Relaxed structures from a DFT study of the gas-phase reaction HfCp2Cl2 + SiF(OH)(OSiH3)2 → Hf(OSiF(OSiH3)2)CpCl2 + CpH; second reactant: a molecular model of a silanol beside a fluoride, surface modeled: silica

They can include metastable forms and fragments. Learned potentials proposed many of the starting structures.

A free molecule (5 C, 2 Cl, 1 F, 11 H, 1 Hf, 3 O and 3 Si atoms, singlet), relaxed in ωB97X-D3(BJ):
26
pbc="F F F"
Hf -1.348 0.567 0.58
C -1.064 3.033 0.733
H -1.211 3.503 1.704
C 0.156 2.504 0.238
H 1.116 2.494 0.756
C -0.093 1.957 -1.049
H 0.645 1.47 -1.686
C -1.467 2.137 -1.344
H -1.98 1.802 -2.245
C -2.07 2.798 -0.239
H -3.125 3.058 -0.148
Cl -3.109 -0.613 -0.459
Cl -1.915 0.67 2.869
O 0.15 -0.674 0.525
Si 1.611 -1.109 -0.008
F 2.534 0.19 -0.075
O 2.297 -2.165 0.993
Si 1.95 -2.751 2.495
H 3.128 -3.52 2.958
H 0.761 -3.637 2.426
H 1.678 -1.626 3.425
O 1.508 -1.7 -1.507
Si 0.24 -2.03 -2.507
H -0.529 -0.782 -2.753
H 0.791 -2.533 -3.786
H -0.653 -3.041 -1.892

The products' complex (10 C, 2 Cl, 1 F, 17 H, 1 Hf, 3 O and 3 Si atoms, singlet), relaxed in ωB97X-D3(BJ):
37
pbc="F F F"
Hf -1.896 0.401 -0.874
C -1.829 2.359 -2.414
H -2.638 2.471 -3.135
C -0.633 1.616 -2.614
H -0.364 1.068 -3.518
C 0.137 1.698 -1.426
H 1.097 1.213 -1.252
C -0.591 2.467 -0.484
H -0.273 2.688 0.535
C -1.804 2.882 -1.1
H -2.59 3.47 -0.627
C 1.946 1.965 2.068
H 2.835 2.491 1.713
C 1.551 0.608 1.649
H 2.113 -0.005 0.941
C 0.405 0.266 2.279
H -0.14 -0.674 2.179
C -0.023 1.394 3.175
H -0.066 1.077 4.233
C 1.038 2.436 2.95
H 1.057 3.41 3.445
Cl -3.078 0.668 1.159
Cl -3.511 -0.461 -2.37
O -0.722 -1.13 -0.641
H -1.037 1.755 2.925
Si 0.546 -2.11 -0.746
F 1.803 -1.256 -1.252
O 0.916 -2.734 0.686
Si 2.117 -3.152 1.726
H 3.333 -2.35 1.445
H 1.646 -2.896 3.107
H 2.425 -4.594 1.56
O 0.273 -3.273 -1.831
Si -0.784 -3.409 -3.092
H -0.824 -2.13 -3.846
H -2.138 -3.734 -2.586
H -0.293 -4.495 -3.972

The reactants' complex (10 C, 2 Cl, 1 F, 17 H, 1 Hf, 3 O and 3 Si atoms, singlet), relaxed in ωB97X-D3(BJ):
37
pbc="F F F"
Hf -1.997 0.683 0.228
C -1.357 2.397 -1.479
H -1.61 2.19 -2.518
C -2.175 3.066 -0.54
H -3.17 3.465 -0.73
C -1.509 3.057 0.71
H -1.883 3.498 1.634
C -0.247 2.418 0.528
H 0.519 2.26 1.286
C -0.157 2.013 -0.82
H 0.677 1.475 -1.266
C -0.771 -0.346 2.123
H 0.318 -0.332 2.102
C -1.618 0.649 2.684
H -1.29 1.562 3.177
C -2.959 0.25 2.481
H -3.85 0.812 2.762
C -2.947 -1.01 1.821
H -3.824 -1.568 1.497
C -1.601 -1.381 1.619
H -1.256 -2.289 1.128
Cl -4.303 0.792 -0.441
Cl -1.274 -0.91 -1.481
O 1.337 -2.147 -0.18
H 0.459 -1.99 -0.567
Si 2.433 -0.978 -0.427
F 2.224 0.199 0.635
O 2.3 -0.278 -1.872
Si 1.802 -0.559 -3.417
H 1.167 -1.894 -3.518
H 2.988 -0.5 -4.306
H 0.842 0.504 -3.8
O 3.899 -1.594 -0.179
Si 4.553 -3.058 0.198
H 6.023 -2.882 0.264
H 4.042 -3.523 1.512
H 4.212 -4.052 -0.85
